Relaxed surfaces of Fe5Co2 (R-3m)

Miller indices refer to the conventional cell with roughly a = 4.0 Å, c = 17.3 Å. A slab's termination, or an adsorbate's site, needn't be the most stable one. Unless it was free, the lattice is the bulk crystal's, which may come from another functional.

A (11-20) slab with H added as an adsorbate (8 Co, 20 Fe and 1 H atoms, net moment 68.3 μB), relaxed in RPBE with the first 14 atoms held:
29
Lattice="6.2724 0 0 -2.6403 6.5354 0 0 0 20.2443" pbc="T T F"
Fe 0 0 5.837
Fe 2.336 0.965 5.823
Fe 0.631 2.806 5.833
Fe 3.001 3.73 5.833
Fe 1.296 5.57 5.823
Co 4.629 1.857 5.924
Co -0.997 4.678 5.924
Fe 4.301 0.461 7.845
Co 0.332 1.399 7.849
Fe 2.622 2.33 7.842
Fe 1.01 4.206 7.842
Co 3.3 5.136 7.849
Fe -0.669 6.074 7.845
Fe -1.32 3.268 7.861
Fe -0.001 0.001 9.887
Fe 2.327 0.935 9.91
Co 4.617 1.873 9.903
Fe 0.65 2.805 9.899
Fe 2.979 3.73 9.9
Co -0.991 4.668 9.886
Fe 1.3 5.596 9.901
Co 0.332 1.403 11.824
Co 3.279 5.128 11.815
Fe 4.322 0.476 11.916
Fe 2.617 2.312 11.921
Fe -1.32 3.269 11.925
Fe 1.003 4.233 11.93
Fe -0.685 6.072 11.938
H -0.453 4.553 12.904

A (11-20) slab with H added as an adsorbate (8 Co, 20 Fe and 1 H atoms, net moment 68.4 μB), relaxed in RPBE with the first 14 atoms held:
29
Lattice="6.2724 0 0 -2.6403 6.5354 0 0 0 20.2443" pbc="T T F"
Fe 0 0 5.837
Fe 2.336 0.965 5.823
Fe 0.631 2.806 5.833
Fe 3.001 3.73 5.833
Fe 1.296 5.57 5.823
Co 4.629 1.857 5.924
Co -0.997 4.678 5.924
Fe 4.301 0.461 7.845
Co 0.332 1.399 7.849
Fe 2.622 2.33 7.842
Fe 1.01 4.206 7.842
Co 3.3 5.136 7.849
Fe -0.669 6.074 7.845
Fe -1.32 3.268 7.861
Fe 6.27 0.002 9.886
Fe 2.333 0.932 9.906
Co 4.621 1.872 9.903
Fe 0.65 2.805 9.903
Fe 2.977 3.729 9.899
Co -0.99 4.667 9.89
Fe 1.306 5.594 9.907
Co 0.321 1.418 11.824
Co 3.309 5.13 11.849
Fe 4.321 0.463 11.915
Fe 2.615 2.287 11.926
Fe 4.95 3.265 11.93
Fe 1.034 4.226 11.924
Fe -0.681 6.078 11.933
H -1.623 4.81 12.895

A (11-20) slab with H added as an adsorbate (8 Co, 20 Fe and 1 H atoms, net moment 68.3 μB), relaxed in RPBE with the first 14 atoms held:
29
Lattice="6.2724 0 0 -2.6403 6.5354 0 0 0 20.2443" pbc="T T F"
Fe 0 0 5.837
Fe 2.336 0.965 5.823
Fe 0.631 2.806 5.833
Fe 3.001 3.73 5.833
Fe 1.296 5.57 5.823
Co 4.629 1.857 5.924
Co -0.997 4.678 5.924
Fe 4.301 0.461 7.845
Co 0.332 1.399 7.849
Fe 2.622 2.33 7.842
Fe 1.01 4.206 7.842
Co 3.3 5.136 7.849
Fe -0.669 6.074 7.845
Fe -1.32 3.268 7.861
Fe -0.001 0.003 9.892
Fe 2.332 0.939 9.905
Co 4.618 1.869 9.899
Fe 0.65 2.805 9.882
Fe 2.984 3.729 9.903
Co -0.991 4.671 9.895
Fe 1.301 5.595 9.908
Co 0.326 1.422 11.839
Co 3.3 5.123 11.822
Fe 4.313 0.454 11.916
Fe 2.632 2.308 11.925
Fe -1.322 3.279 11.917
Fe 0.999 4.227 11.935
Fe -0.698 6.081 11.915
H 0.195 2.861 12.842

A (11-20) slab (8 Co and 20 Fe atoms, net moment 68.7 μB), relaxed in RPBE with the first 14 atoms held:
28
Lattice="6.2724 0 0 -2.6403 6.5354 0 0 0 20.2443" pbc="T T F"
Fe 0 0 5.837
Fe 2.336 0.965 5.823
Fe 0.631 2.806 5.833
Fe 3.001 3.73 5.833
Fe 1.296 5.57 5.823
Co 4.629 1.857 5.924
Co -0.997 4.678 5.924
Fe 4.301 0.461 7.845
Co 0.332 1.399 7.849
Fe 2.622 2.33 7.842
Fe 1.01 4.206 7.842
Co 3.3 5.136 7.849
Fe -0.669 6.074 7.845
Fe -1.32 3.268 7.861
Fe 6.272 0 9.885
Fe 2.331 0.939 9.903
Co 4.62 1.868 9.898
Fe 0.649 2.807 9.901
Fe 2.981 3.729 9.901
Co -0.99 4.668 9.899
Fe 1.3 5.596 9.903
Co 0.325 1.411 11.825
Co 3.306 5.125 11.825
Fe 4.321 0.464 11.913
Fe 2.614 2.303 11.929
Fe -1.321 3.268 11.912
Fe 1.016 4.234 11.929
Fe -0.691 6.073 11.914
